Relaxed structures from a DFT study of H2 adsorbed on bare MgO(100)

They can include metastable forms and reference structures, such as a clean host or a free molecule. Learned potentials proposed many of the starting structures, and made any amorphous part.

A slab (H2Mg48O48), relaxed in r2SCAN+rVV10 with the first 32 atoms held:
98
Lattice="11.8655 0 0 0 11.8655 0 0 0 21" pbc="T T F"
O 1.464 1.476 5
O 4.431 1.476 5
O 7.397 1.476 5
O 10.364 1.476 5
Mg 2.948 2.96 5.04
Mg 5.915 2.96 5.04
Mg 8.881 2.96 5.04
Mg 11.847 2.96 5.04
O 1.464 4.442 5
O 4.431 4.442 5
O 7.397 4.442 5
O 10.364 4.442 5
Mg 2.948 5.926 5.04
Mg 5.915 5.926 5.04
Mg 8.881 5.926 5.04
Mg 11.847 5.926 5.04
O 1.464 7.408 5
O 4.431 7.408 5
O 7.397 7.408 5
O 10.364 7.408 5
Mg 2.948 8.892 5.04
Mg 5.915 8.892 5.04
Mg 8.881 8.892 5.04
Mg 11.847 8.892 5.04
O 1.464 10.375 5
O 4.431 10.375 5
O 7.397 10.375 5
O 10.364 10.375 5
Mg 2.948 11.859 5.04
Mg 5.915 11.859 5.04
Mg 8.881 11.859 5.04
Mg 11.847 11.859 5.04
Mg 1.465 1.476 7.12
Mg 4.431 1.476 7.12
Mg 7.398 1.475 7.122
Mg 10.363 1.476 7.122
O 2.948 2.959 7.12
O 5.915 2.959 7.121
O 8.88 2.96 7.12
O 11.848 2.96 7.12
Mg 1.465 4.443 7.12
Mg 4.431 4.442 7.12
Mg 7.397 4.442 7.12
Mg 10.364 4.443 7.12
O 2.948 5.926 7.12
O 5.914 5.925 7.12
O 8.881 5.926 7.12
O 11.847 5.926 7.12
Mg 1.464 7.409 7.12
Mg 4.431 7.409 7.12
Mg 7.397 7.409 7.12
Mg 10.364 7.409 7.12
O 2.948 8.892 7.12
O 5.914 8.891 7.119
O 8.881 8.892 7.12
O 11.847 8.892 7.121
Mg 1.464 10.375 7.12
Mg 4.431 10.375 7.119
Mg 7.398 10.376 7.122
Mg 10.363 10.376 7.122
O 2.948 11.858 7.12
O 5.914 11.859 7.12
O 8.881 11.858 7.124
O 11.847 11.858 7.12
O 1.466 1.476 9.24
O 4.431 1.476 9.241
O 7.396 1.477 9.245
O 10.366 1.479 9.237
Mg 2.948 2.959 9.2
Mg 5.914 2.959 9.2
Mg 8.882 2.96 9.199
Mg 11.847 2.959 9.199
O 1.465 4.443 9.241
O 4.431 4.442 9.241
O 7.398 4.442 9.241
O 10.364 4.443 9.241
Mg 2.948 5.926 9.2
Mg 5.914 5.926 9.2
Mg 8.881 5.926 9.2
Mg 11.847 5.926 9.201
O 1.464 7.409 9.241
O 4.431 7.409 9.241
O 7.397 7.408 9.241
O 10.364 7.409 9.241
Mg 2.948 8.892 9.2
Mg 5.914 8.892 9.199
Mg 8.879 8.891 9.199
Mg 11.847 8.892 9.2
O 1.465 10.376 9.241
O 4.43 10.375 9.24
O 7.395 10.373 9.237
O 10.365 10.374 9.246
Mg 2.948 11.858 9.2
Mg 5.914 11.857 9.198
Mg 8.88 11.859 9.217
Mg 11.848 11.86 9.198
H 8.652 0.219 11.72
H 9.182 11.56 11.678

A slab (H2Mg48O48), relaxed in r2SCAN+rVV10 with the first 32 atoms held:
98
Lattice="11.8655 0 0 0 11.8655 0 0 0 21" pbc="T T F"
O 1.464 1.476 5
O 4.431 1.476 5
O 7.397 1.476 5
O 10.364 1.476 5
Mg 2.948 2.96 5.04
Mg 5.915 2.96 5.04
Mg 8.881 2.96 5.04
Mg 11.847 2.96 5.04
O 1.464 4.442 5
O 4.431 4.442 5
O 7.397 4.442 5
O 10.364 4.442 5
Mg 2.948 5.926 5.04
Mg 5.915 5.926 5.04
Mg 8.881 5.926 5.04
Mg 11.847 5.926 5.04
O 1.464 7.408 5
O 4.431 7.408 5
O 7.397 7.408 5
O 10.364 7.408 5
Mg 2.948 8.892 5.04
Mg 5.915 8.892 5.04
Mg 8.881 8.892 5.04
Mg 11.847 8.892 5.04
O 1.464 10.375 5
O 4.431 10.375 5
O 7.397 10.375 5
O 10.364 10.375 5
Mg 2.948 11.859 5.04
Mg 5.915 11.859 5.04
Mg 8.881 11.859 5.04
Mg 11.847 11.859 5.04
Mg 1.464 1.475 7.122
Mg 4.431 1.476 7.12
Mg 7.397 1.476 7.12
Mg 10.365 1.476 7.122
O 2.948 2.959 7.121
O 5.914 2.959 7.12
O 8.88 2.96 7.119
O 11.847 2.96 7.12
Mg 1.465 4.442 7.12
Mg 4.431 4.442 7.12
Mg 7.397 4.443 7.12
Mg 10.364 4.443 7.12
O 2.948 5.925 7.12
O 5.914 5.926 7.12
O 8.881 5.926 7.12
O 11.847 5.926 7.12
Mg 1.465 7.409 7.12
Mg 4.431 7.409 7.12
Mg 7.397 7.409 7.12
Mg 10.364 7.409 7.12
O 2.949 8.891 7.119
O 5.915 8.892 7.12
O 8.881 8.892 7.12
O 11.846 8.892 7.12
Mg 1.464 10.376 7.121
Mg 4.431 10.375 7.119
Mg 7.398 10.375 7.12
Mg 10.365 10.376 7.122
O 2.948 11.859 7.12
O 5.914 11.858 7.12
O 8.88 11.858 7.12
O 11.847 11.858 7.124
O 1.466 1.477 9.246
O 4.431 1.476 9.241
O 7.397 1.476 9.241
O 10.361 1.479 9.237
Mg 2.948 2.959 9.2
Mg 5.914 2.959 9.2
Mg 8.881 2.959 9.199
Mg 11.845 2.96 9.198
O 1.464 4.442 9.241
O 4.431 4.442 9.241
O 7.397 4.443 9.241
O 10.364 4.443 9.241
Mg 2.948 5.926 9.2
Mg 5.914 5.926 9.201
Mg 8.881 5.926 9.201
Mg 11.847 5.926 9.2
O 1.465 7.408 9.241
O 4.431 7.409 9.241
O 7.397 7.409 9.241
O 10.364 7.409 9.241
Mg 2.948 8.892 9.199
Mg 5.914 8.892 9.2
Mg 8.881 8.892 9.2
Mg 11.848 8.891 9.199
O 1.467 10.372 9.237
O 4.432 10.375 9.24
O 7.397 10.375 9.241
O 10.363 10.374 9.246
Mg 2.949 11.857 9.198
Mg 5.914 11.858 9.2
Mg 8.88 11.86 9.199
Mg 11.847 11.858 9.217
H 0.264 0.279 11.681
H 11.606 11.614 11.699
